Relaxed structures: C2/c Ta2O5(100) on Cmce BaSiN2(010)

3 cells of Ta2O5(100) on 2 of BaSiN2(010), with [001] along [100]; the film is strained by +4.4% and +1.6% in the plane and −1.7% along its normal. The learned potential PET-MAD placed the film on the substrate, for up to three pairs of terminations. DFT then relaxed up to 6 Å on each side of the interface, with the rest of the substrate held and the rest of the film rigid, and the same atoms of each slab alone.

The strained slab of C2/c Ta2O5(100) alone (90 O and 36 Ta atoms), relaxed in r2SCAN+rVV10:
126
Lattice="5.5994 0 0 0 15.1482 0 0 0 30.24" pbc="T T F"
O 1.511 0.643 6.509
O 4.309 0.605 6.513
O 1.507 5.691 6.51
O 4.307 5.658 6.511
O 1.51 10.742 6.513
O 4.309 10.705 6.508
O 4.339 3.134 7.142
O 1.539 8.213 7.142
O 4.346 13.23 7.148
O 1.546 13.265 7.147
Ta 2.929 1.789 7.193
O 1.54 3.164 7.152
Ta 0.129 4.509 7.191
Ta 2.928 6.838 7.193
O 4.339 8.183 7.151
Ta 0.129 9.558 7.191
Ta 2.93 11.888 7.193
Ta 0.131 14.607 7.192
O 2.896 1.272 9.007
O 0.094 5.026 9.005
O 2.893 6.322 9.007
O 0.096 10.075 9.005
O 2.896 11.371 9.007
O 0.097 15.124 9.005
O 1.052 2.894 10.386
O 3.85 3.404 10.392
O 1.052 7.943 10.386
O 3.85 8.453 10.391
O 1.052 12.992 10.386
O 3.85 13.503 10.391
Ta 2.539 1.902 10.764
Ta 5.341 4.394 10.762
Ta 2.539 6.951 10.764
Ta 5.341 9.444 10.762
Ta 2.539 12.001 10.764
Ta 5.341 14.493 10.762
O 1.6 0.287 11.507
O 4.403 0.964 11.503
O 1.599 5.337 11.507
O 4.403 6.013 11.503
O 1.6 10.386 11.507
O 4.403 11.062 11.503
O 2.713 2.812 12.645
O 5.522 3.49 12.639
O 2.713 7.861 12.645
O 5.522 8.539 12.639
O 2.713 12.911 12.645
O 5.522 13.589 12.639
Ta 4.587 1.866 13.388
Ta 1.778 4.415 13.392
Ta 4.587 6.915 13.388
Ta 1.778 9.465 13.392
Ta 4.587 11.965 13.388
Ta 1.778 14.514 13.392
O 3.268 0.367 13.771
O 0.471 0.888 13.779
O 3.268 5.417 13.771
O 0.471 5.937 13.779
O 3.268 10.466 13.771
O 0.471 10.986 13.779
O 4.18 2.56 15.126
O 1.338 3.742 15.124
O 4.18 7.609 15.126
O 1.338 8.791 15.124
O 4.18 12.659 15.126
O 1.338 13.841 15.124
O 5.036 0.364 16.468
O 2.24 0.89 16.478
O 5.036 5.413 16.468
O 2.24 5.939 16.478
O 5.036 10.462 16.468
O 2.24 10.989 16.478
Ta 3.733 1.886 16.855
Ta 0.923 4.438 16.858
Ta 3.733 6.936 16.855
Ta 0.923 9.487 16.858
Ta 3.733 11.985 16.855
Ta 0.923 14.537 16.858
O 5.59 2.816 17.61
O 2.802 3.494 17.604
O 5.59 7.865 17.61
O 2.802 8.543 17.604
O 5.59 12.914 17.61
O 2.802 13.593 17.604
O 1.102 0.287 18.737
O 3.911 0.965 18.731
O 1.102 5.337 18.737
O 3.911 6.015 18.731
O 1.102 10.386 18.737
O 3.911 11.064 18.731
Ta 0.183 1.91 19.478
Ta 2.985 4.396 19.475
Ta 0.183 6.959 19.478
Ta 2.985 9.445 19.475
Ta 0.183 12.009 19.478
Ta 2.985 14.494 19.475
O 1.669 2.895 19.858
O 4.467 3.411 19.867
O 1.669 7.944 19.858
O 4.467 8.461 19.867
O 1.669 12.994 19.858
O 4.467 13.51 19.867
O 5.405 1.286 21.235
O 2.607 5.027 21.231
O 5.405 6.336 21.235
O 2.607 10.076 21.231
O 5.405 11.385 21.235
O 2.607 15.126 21.231
Ta 2.579 4.515 23.047
Ta 2.579 9.564 23.047
Ta 2.579 14.614 23.047
Ta 5.38 1.8 23.05
O 3.959 3.147 23.128
O 1.159 3.177 23.126
Ta 5.38 6.849 23.05
O 1.159 8.226 23.126
O 3.959 8.196 23.128
Ta 5.38 11.899 23.05
O 3.959 13.245 23.128
O 1.159 13.275 23.126
O 3.985 0.625 23.733
O 1.187 0.65 23.735
O 1.187 5.7 23.735
O 3.985 5.675 23.733
O 1.187 10.749 23.735
O 3.985 10.724 23.733
